Relaxed structures: I41/amd ZrSiO4(110) on Pbam Ca2SnO4(010)

2 cells of ZrSiO4(110) on 3 of Ca2SnO4(010), with [001] along [100]; the film is strained by +5.0% and −4.0% in the plane and −0.9% along its normal. The learned potential PET-MAD placed the film on the substrate, for up to three pairs of terminations. DFT then relaxed up to 6 Å on each side of the interface, with the rest of the substrate held and the rest of the film rigid, and the same atoms of each slab alone.

The interface (24 Ca, 112 O, 16 Si, 12 Sn and 16 Zr atoms), relaxed in r2SCAN+rVV10:
180
Lattice="0 5.7479 0 -9.8038 0 0 0 0 51.2" pbc="T T F"
O -6.536 1.084 6.727
O -3.268 1.084 6.727
O 0 1.084 6.727
Sn -8.171 5.712 7.338
Sn -4.903 5.712 7.338
Sn -1.635 5.712 7.338
O -6.536 4.421 7.706
O -3.268 4.421 7.706
O 0 4.421 7.706
Ca -6.536 2.467 8.908
Ca -3.268 2.467 8.908
Ca 0 2.467 8.908
O -8.171 0.795 9.163
O -4.904 0.795 9.163
O -1.635 0.795 9.163
O -8.172 3.655 10.175
O -4.904 3.655 10.175
O -1.636 3.655 10.175
Ca -6.537 5.342 10.36
Ca -3.269 5.342 10.36
Ca -0.001 5.342 10.36
O -6.536 1.569 11.607
O -3.268 1.569 11.607
O 0 1.569 11.607
Sn -8.17 2.874 12.048
Sn -4.902 2.874 12.048
Sn -1.634 2.874 12.048
O -6.536 4.179 12.524
O -3.268 4.179 12.524
O 0 4.179 12.524
Ca -6.536 0.403 13.807
Ca -3.268 0.403 13.807
Ca 0 0.403 13.807
O -8.17 2.088 13.919
O -4.902 2.088 13.919
O -1.634 2.088 13.919
O -8.17 4.962 15.018
O -4.902 4.962 15.018
O -1.634 4.962 15.018
Ca -6.536 3.277 15.13
Ca -3.268 3.277 15.13
Ca 0 3.277 15.13
O -6.536 1.305 16.413
O -3.268 1.305 16.413
O 0 1.305 16.413
Sn -8.17 0 16.889
Sn -4.902 0 16.889
Sn -1.634 0 16.889
O -6.536 4.443 17.364
O -3.268 4.443 17.364
O 0 4.443 17.364
Ca -6.536 2.471 18.647
Ca -3.268 2.471 18.647
Ca 0 2.471 18.647
O -8.17 0.786 18.759
O -4.902 0.786 18.759
O -1.634 0.786 18.759
O -8.153 3.661 19.848
O -4.915 3.656 19.829
O -1.633 3.677 19.851
Ca -3.275 5.344 19.944
Ca -6.532 5.348 19.984
Ca -9.797 5.354 19.974
O -6.532 1.572 21.242
O -3.253 1.588 21.213
O -0.013 1.587 21.253
Sn -8.152 2.85 21.699
Sn -4.904 2.862 21.692
Sn -1.647 2.908 21.716
O -9.753 4.177 22.158
O -6.502 4.17 22.241
O -3.337 4.197 22.156
Ca -3.264 0.473 23.39
Ca -9.797 0.446 23.53
O -8.164 2.061 23.585
O -4.869 2.132 23.584
O -1.663 2.153 23.599
Ca -6.564 0.368 23.688
O -1.681 5.075 24.32
Ca -0.013 3.522 24.456
Ca -6.546 3.259 24.619
Ca -3.217 3.544 24.741
O -8.06 4.83 24.734
O -4.908 5.286 25.172
O -0.135 0.665 26.406
O -6.536 1.222 26.396
O -4.792 3.227 26.449
O -1.379 3.72 26.465
Zr -5.542 5.172 27.08
Si -0.742 5.091 27.178
Si -5.676 2.215 27.32
Zr -0.719 2.166 27.648
O -1.735 0.253 28.138
O -4.716 1.175 28.129
O -6.591 3.306 28.098
O -9.538 4.171 28.11
O -4.07 4.681 28.706
O -8.926 1.867 28.839
O -2.34 2.578 28.825
O -7.164 5.545 28.752
Zr -3.237 0.745 29.637
Zr -8.024 3.738 29.606
Si -3.241 3.662 29.632
Si -8.012 0.803 29.657
O -7.144 1.862 30.496
O -4.127 2.623 30.478
O -2.354 4.681 30.514
O -8.925 5.537 30.52
O -4.749 0.388 31.081
O -1.608 1.189 31.069
O -9.669 3.285 31.064
O -6.512 4.086 31.081
Zr -5.633 2.237 31.947
Si -0.731 2.238 31.945
Si -5.633 5.112 31.945
Zr -0.732 5.111 31.947
O -6.509 0.401 32.816
O -9.661 1.2 32.818
O -1.608 3.275 32.816
O -4.759 4.074 32.818
O -4.058 1.839 33.391
O -7.211 2.637 33.389
O -8.96 4.713 33.391
O -2.31 5.511 33.389
Zr -8.084 0.802 34.26
Si -3.183 0.801 34.263
Si -8.085 3.675 34.263
Zr -3.182 3.676 34.26
O -2.304 1.839 35.13
O -8.963 2.637 35.132
O -7.205 4.713 35.13
O -4.061 5.511 35.132
O -9.656 0.403 35.707
O -6.51 1.199 35.704
O -4.754 3.277 35.707
O -1.608 4.073 35.704
Si -5.633 2.238 36.574
Zr -0.732 2.237 36.576
Zr -5.633 5.111 36.576
Si -0.731 5.112 36.574
O -1.608 0.401 37.445
O -4.759 1.2 37.447
O -6.509 3.275 37.445
O -9.661 4.074 37.447
O -8.96 1.839 38.02
O -2.31 2.637 38.018
O -4.058 4.713 38.02
O -7.211 5.511 38.018
Si -8.085 0.801 38.891
Zr -3.182 0.802 38.888
Zr -8.084 3.676 38.888
Si -3.183 3.675 38.891
O -7.21 1.837 39.764
O -4.057 2.639 39.767
O -2.308 4.711 39.764
O -8.959 5.513 39.767
O -4.757 0.403 40.321
O -1.606 1.199 40.319
O -9.659 3.277 40.321
O -6.508 4.073 40.319
Zr -5.634 2.237 41.219
Si -0.731 2.238 41.176
Si -5.633 5.112 41.176
Zr -0.732 5.111 41.219
O -6.542 0.392 42.032
O -9.628 1.209 42.035
O -1.641 3.266 42.032
O -4.726 4.083 42.035
O -4.194 1.734 42.734
O -7.081 2.742 42.726
O -9.096 4.608 42.734
O -2.179 5.616 42.726
Zr -8.085 0.799 43.379
Zr -3.183 3.673 43.379
Si -3.183 0.8 43.675
Si -8.085 3.674 43.675
O -2.56 2.078 44.472
O -8.701 2.397 44.477
O -7.462 4.952 44.472
O -3.799 5.271 44.477

The strained slab of I41/amd ZrSiO4(110) alone (64 O, 16 Si and 16 Zr atoms), relaxed in r2SCAN+rVV10:
96
Lattice="0 5.7479 0 -9.8038 0 0 0 0 32" pbc="T T F"
O -0.081 0.643 6.957
O -6.255 0.97 6.955
O -4.984 3.517 6.957
O -1.353 3.844 6.955
Si -5.62 2.244 7.749
Si -0.718 5.117 7.749
Zr -0.718 2.244 8.032
Zr -5.62 5.117 8.032
O -1.725 0.308 8.686
O -4.616 1.305 8.688
O -6.627 3.182 8.686
O -9.518 4.179 8.688
O -8.975 1.84 9.389
O -2.266 2.647 9.387
O -4.074 4.714 9.389
O -7.168 5.521 9.387
Si -8.071 0.807 10.243
Zr -3.169 0.807 10.203
Zr -8.071 3.681 10.203
Si -3.17 3.681 10.243
O -7.194 1.845 11.097
O -4.045 2.642 11.099
O -2.292 4.719 11.097
O -8.947 5.516 11.099
O -4.746 0.407 11.653
O -1.591 1.207 11.652
O -9.648 3.281 11.653
O -6.493 4.081 11.652
Zr -5.62 2.243 12.529
Si -0.718 2.244 12.527
Si -5.62 5.118 12.527
Zr -0.719 5.117 12.529
O -6.496 0.407 13.398
O -9.648 1.206 13.4
O -1.595 3.281 13.398
O -4.746 4.08 13.4
O -4.045 1.845 13.973
O -7.198 2.643 13.971
O -8.947 4.719 13.973
O -2.296 5.517 13.971
Zr -8.07 0.808 14.841
Si -3.17 0.807 14.844
Si -8.072 3.681 14.844
Zr -3.169 3.682 14.841
O -2.29 1.845 15.712
O -8.95 2.643 15.713
O -7.192 4.719 15.712
O -4.048 5.517 15.713
O -9.643 0.409 16.289
O -6.497 1.205 16.286
O -4.741 3.283 16.289
O -1.595 4.079 16.286
Si -5.62 2.244 17.156
Zr -0.719 2.243 17.158
Zr -5.62 5.117 17.158
Si -0.718 5.118 17.156
O -1.595 0.407 18.026
O -4.746 1.206 18.029
O -6.496 3.281 18.026
O -9.648 4.08 18.029
O -8.947 1.845 18.602
O -2.296 2.643 18.6
O -4.045 4.719 18.602
O -7.198 5.517 18.6
Si -8.072 0.807 19.473
Zr -3.169 0.808 19.47
Zr -8.07 3.682 19.47
Si -3.17 3.681 19.473
O -7.196 1.843 20.346
O -4.044 2.645 20.349
O -2.295 4.717 20.346
O -8.946 5.519 20.349
O -4.744 0.409 20.903
O -1.593 1.205 20.9
O -9.646 3.283 20.903
O -6.495 4.079 20.9
Zr -5.621 2.243 21.801
Si -0.718 2.244 21.758
Si -5.62 5.118 21.758
Zr -0.719 5.117 21.801
O -6.529 0.398 22.614
O -9.615 1.215 22.616
O -1.627 3.272 22.614
O -4.713 4.089 22.616
O -4.181 1.74 23.315
O -7.068 2.748 23.308
O -9.082 4.614 23.315
O -2.166 5.622 23.308
Zr -8.072 0.805 23.961
Zr -3.17 3.679 23.961
Si -3.17 0.806 24.256
Si -8.071 3.68 24.256
O -2.547 2.084 25.054
O -8.688 2.403 25.058
O -7.449 4.958 25.054
O -3.786 5.277 25.058

The interface (24 Ca, 112 O, 16 Si, 12 Sn and 16 Zr atoms), relaxed in r2SCAN+rVV10:
180
Lattice="0 5.7479 0 -9.8038 0 0 0 0 51.2" pbc="T T F"
O -8.172 3.879 6.7
O -4.905 3.879 6.7
O -1.637 3.879 6.7
Ca -6.538 5.237 6.936
Ca -3.27 5.237 6.936
Ca -0.002 5.237 6.936
O -6.536 1.515 8.005
O -3.268 1.515 8.005
O 0 1.515 8.005
Sn -8.17 2.851 8.435
Sn -4.902 2.851 8.435
Sn -1.634 2.851 8.435
O -6.537 4.139 9.016
O -3.268 4.139 9.016
O -0.001 4.139 9.016
Ca -9.803 0.41 10.257
Ca -6.535 0.41 10.257
Ca -3.267 0.41 10.257
O -8.17 2.075 10.317
O -4.902 2.075 10.317
O -1.634 2.075 10.317
O -8.171 4.96 11.434
O -4.903 4.96 11.434
O -1.635 4.96 11.434
Ca -6.536 3.277 11.53
Ca -3.268 3.277 11.53
Ca 0 3.277 11.53
O -6.536 1.305 12.814
O -3.268 1.305 12.814
O 0 1.305 12.814
Sn -8.17 0 13.289
Sn -4.902 0 13.289
Sn -1.634 0 13.289
O -6.536 4.443 13.764
O -3.268 4.443 13.764
O 0 4.443 13.764
Ca -6.536 2.471 15.048
Ca -3.268 2.471 15.048
Ca 0 2.471 15.048
O -8.17 0.786 15.159
O -4.902 0.786 15.159
O -1.634 0.786 15.159
O -8.17 3.66 16.259
O -4.902 3.66 16.259
O -1.634 3.66 16.259
Ca -6.536 5.345 16.37
Ca -3.268 5.345 16.37
Ca 0 5.345 16.37
O -6.536 1.569 17.654
O -3.268 1.569 17.654
O 0 1.569 17.654
Sn -8.17 2.874 18.129
Sn -4.902 2.874 18.129
Sn -1.634 2.874 18.129
O -6.536 4.179 18.604
O -3.268 4.179 18.604
O 0 4.179 18.604
Ca -6.508 0.402 19.894
Ca -3.277 0.391 19.889
Ca -0.011 0.433 19.916
O -8.159 2.09 19.995
O -4.888 2.084 19.984
O -1.652 2.1 19.998
Ca -0.018 3.324 21.131
O -4.877 4.936 21.122
O -8.143 4.962 21.06
O -1.677 5.005 21.137
Ca -6.508 3.275 21.154
Ca -3.269 3.271 21.225
O -0.011 1.287 22.354
O -6.404 1.257 22.455
O -3.39 1.317 22.591
Sn -8.161 5.711 22.924
Sn -1.648 0.041 23.029
Sn -4.885 5.679 23.035
O -0.008 4.431 23.347
O -6.518 4.378 23.379
O -3.253 4.422 23.447
Ca -9.729 2.398 24.399
Ca -6.492 2.385 24.495
O -8.096 0.936 24.606
O -1.677 1.162 24.706
Ca -3.333 2.556 24.75
O -4.881 0.83 25.152
O -4.895 4.096 26.19
O -1.079 4.705 26.404
O -9.612 1.691 26.601
O -6.57 2.054 26.721
Zr -5.418 0.32 27.097
Si -0.545 0.332 27.171
Si -5.573 3.163 27.323
Zr -0.517 3.228 27.701
O -4.467 2.164 28.01
O -1.604 1.242 28.082
O -6.356 4.293 28.171
O -9.383 5.186 28.202
O -3.919 5.637 28.658
O -2.171 3.574 28.836
O -6.943 0.735 28.869
O -8.723 2.863 28.898
Zr -3.059 1.725 29.605
Si -3.093 4.646 29.628
Si -7.827 1.776 29.702
Zr -7.85 4.713 29.672
O -6.964 2.836 30.542
O -3.974 3.595 30.463
O -2.204 5.671 30.501
O -8.754 0.776 30.567
O -4.583 1.356 31.071
O -1.43 2.174 31.076
O -9.496 4.274 31.094
O -6.346 5.053 31.135
Si -5.457 0.344 31.966
Zr -0.556 0.344 31.968
Zr -5.458 3.217 31.968
Si -0.555 3.218 31.966
O -6.334 1.381 32.837
O -9.485 2.18 32.839
O -1.432 4.255 32.837
O -4.583 5.054 32.839
O -2.134 0.743 33.41
O -3.882 2.819 33.412
O -7.036 3.618 33.41
O -8.784 5.693 33.412
Zr -7.908 1.782 34.281
Si -3.008 1.781 34.283
Si -7.91 4.655 34.283
Zr -3.006 4.656 34.281
O -3.885 0.743 35.153
O -2.128 2.82 35.151
O -8.787 3.617 35.153
O -7.029 5.694 35.151
O -9.48 1.383 35.728
O -6.334 2.18 35.725
O -4.578 4.257 35.728
O -1.432 5.054 35.725
Zr -5.458 0.344 36.597
Si -0.555 0.344 36.595
Si -5.457 3.218 36.595
Zr -0.556 3.217 36.597
O -1.432 1.381 37.466
O -4.583 2.18 37.468
O -6.334 4.255 37.466
O -9.485 5.054 37.468
O -7.036 0.743 38.039
O -8.784 2.819 38.041
O -2.134 3.618 38.039
O -3.882 5.693 38.041
Si -7.91 1.781 38.912
Zr -3.006 1.782 38.909
Zr -7.908 4.656 38.909
Si -3.008 4.655 38.912
O -8.783 0.745 39.788
O -7.034 2.818 39.785
O -3.881 3.619 39.788
O -2.132 5.692 39.785
O -4.581 1.384 40.342
O -1.43 2.179 40.34
O -9.483 4.258 40.342
O -6.332 5.053 40.34
Si -5.457 0.344 41.197
Zr -0.556 0.343 41.24
Zr -5.458 3.217 41.24
Si -0.555 3.218 41.197
O -6.366 1.372 42.053
O -9.452 2.19 42.056
O -1.465 4.246 42.053
O -4.55 5.064 42.056
O -2.003 0.848 42.747
O -6.905 3.722 42.747
O -4.018 2.715 42.755
O -8.92 5.589 42.755
Zr -7.909 1.78 43.4
Zr -3.007 4.654 43.4
Si -3.007 1.781 43.696
Si -7.909 4.655 43.696
O -7.286 0.184 44.493
O -3.623 0.503 44.498
O -2.384 3.058 44.493
O -8.525 3.377 44.498

The interface (24 Ca, 112 O, 16 Si, 12 Sn and 16 Zr atoms), relaxed in r2SCAN+rVV10:
180
Lattice="0 5.7479 0 -9.8038 0 0 0 0 51.2" pbc="T T F"
O -8.17 0.706 6.843
O -4.902 0.706 6.843
O -1.634 0.706 6.843
Ca -6.535 2.175 6.846
Ca -3.267 2.175 6.846
Ca 0.001 2.175 6.846
O -8.17 3.589 7.822
O -4.902 3.589 7.822
O -1.634 3.589 7.822
Ca -6.535 5.294 7.971
Ca -3.267 5.294 7.971
Ca 0 5.294 7.971
O -6.537 1.556 9.291
O -3.269 1.556 9.291
O -0.001 1.556 9.291
Sn -8.17 2.86 9.727
Sn -4.902 2.86 9.727
Sn -1.634 2.86 9.727
O -6.536 4.165 10.201
O -3.268 4.165 10.201
O 0 4.165 10.201
Ca -6.536 0.403 11.484
Ca -3.268 0.403 11.484
Ca 0 0.403 11.484
O -8.17 2.088 11.596
O -4.902 2.088 11.596
O -1.634 2.088 11.596
O -8.17 4.962 12.695
O -4.902 4.962 12.695
O -1.634 4.962 12.695
Ca -6.536 3.277 12.807
Ca -3.268 3.277 12.807
Ca 0 3.277 12.807
O -6.536 1.305 14.09
O -3.268 1.305 14.09
O 0 1.305 14.09
Sn -8.17 0 14.566
Sn -4.902 0 14.566
Sn -1.634 0 14.566
O -6.536 4.443 15.041
O -3.268 4.443 15.041
O 0 4.443 15.041
Ca -6.536 2.471 16.324
Ca -3.268 2.471 16.324
Ca 0 2.471 16.324
O -8.17 0.786 16.436
O -4.902 0.786 16.436
O -1.634 0.786 16.436
O -8.17 3.66 17.535
O -4.902 3.66 17.535
O -1.634 3.66 17.535
Ca -6.536 5.345 17.647
Ca -3.268 5.345 17.647
Ca 0 5.345 17.647
O -6.536 1.569 18.93
O -3.268 1.569 18.93
O 0 1.569 18.93
Sn -8.17 2.874 19.406
Sn -4.902 2.874 19.406
Sn -1.634 2.874 19.406
O -9.793 4.184 19.858
O -6.539 4.17 19.868
O -3.273 4.179 19.853
Ca -9.792 0.401 21.132
Ca -6.548 0.402 21.12
Ca -3.26 0.405 21.099
O -8.171 2.095 21.279
O -4.896 2.088 21.279
O -1.631 2.088 21.273
O -4.949 4.953 22.303
O -1.631 4.955 22.282
O -8.104 4.961 22.391
Ca -6.534 3.262 22.477
Ca -3.268 3.289 22.54
Ca -9.792 3.278 22.554
O -6.544 1.276 23.632
O -0.038 1.306 23.764
O -3.232 1.353 23.761
Sn -4.879 0.131 24.073
Sn -1.606 5.739 24.138
Sn -8.212 0.11 24.214
O -9.737 4.512 24.578
O -3.343 4.662 24.563
O -6.437 4.856 25.089
O -1.618 0.004 26.302
O -8.158 0.494 26.323
O -6.386 2.644 26.302
O -2.935 3.095 26.399
Si -7.226 1.562 27.121
Zr -7.073 4.401 27.094
Si -2.304 4.436 27.072
Zr -2.261 1.603 27.477
O -6.248 0.529 27.944
O -8.128 2.608 27.998
O -1.274 3.56 28.033
O -3.282 5.405 27.982
O -5.613 4.035 28.617
O -8.671 4.877 28.641
O -0.654 1.214 28.695
O -3.852 1.95 28.728
Zr -4.763 0.121 29.497
Si -9.549 0.151 29.519
Si -4.76 3.019 29.53
Zr -9.573 3.069 29.497
O -8.687 1.203 30.377
O -5.653 1.976 30.358
O -3.88 4.055 30.389
O -0.649 4.888 30.396
O -3.144 0.543 30.948
O -1.398 2.636 30.942
O -6.284 5.488 30.948
O -8.043 3.431 30.959
Zr -7.166 1.589 31.822
Si -2.264 1.589 31.82
Si -7.166 4.463 31.82
Zr -2.264 4.463 31.822
O -1.39 0.552 32.693
O -3.14 2.627 32.691
O -6.292 3.426 32.693
O -8.042 5.501 32.691
O -5.591 1.191 33.266
O -8.744 1.989 33.264
O -0.689 4.065 33.266
O -3.842 4.863 33.264
Zr -9.616 0.153 34.135
Si -4.716 0.153 34.137
Si -9.618 3.027 34.137
Zr -4.715 3.027 34.135
O -3.836 1.191 35.005
O -0.692 1.988 35.007
O -8.738 4.065 35.005
O -5.594 4.862 35.007
O -8.043 0.551 35.579
O -6.287 2.629 35.582
O -3.141 3.425 35.579
O -1.385 5.503 35.582
Si -7.166 1.589 36.449
Si -2.264 4.463 36.449
Zr -2.264 1.589 36.451
Zr -7.166 4.463 36.451
O -6.292 0.552 37.322
O -8.042 2.627 37.319
O -1.39 3.426 37.322
O -3.14 5.501 37.319
O -0.689 1.191 37.895
O -3.842 1.989 37.893
O -5.591 4.065 37.895
O -8.744 4.863 37.893
Si -9.618 0.153 38.766
Zr -4.715 0.153 38.763
Zr -9.616 3.027 38.763
Si -4.716 3.027 38.766
O -8.742 1.189 39.639
O -5.59 1.991 39.642
O -3.841 4.063 39.639
O -0.688 4.865 39.642
O -3.138 0.55 40.194
O -1.388 2.629 40.196
O -8.04 3.425 40.194
O -6.29 5.503 40.196
Zr -7.167 1.589 41.094
Si -2.264 1.589 41.051
Si -7.166 4.463 41.051
Zr -2.265 4.463 41.094
O -1.357 0.561 41.909
O -3.173 2.617 41.907
O -6.259 3.435 41.909
O -8.075 5.491 41.907
O -5.727 1.086 42.608
O -8.614 2.093 42.601
O -0.825 3.96 42.608
O -3.712 4.967 42.601
Zr -9.618 0.151 43.254
Zr -4.716 3.025 43.254
Si -4.715 0.152 43.55
Si -9.617 3.026 43.55
O -4.093 1.429 44.347
O -8.995 4.303 44.347
O -0.43 1.748 44.351
O -5.332 4.622 44.351
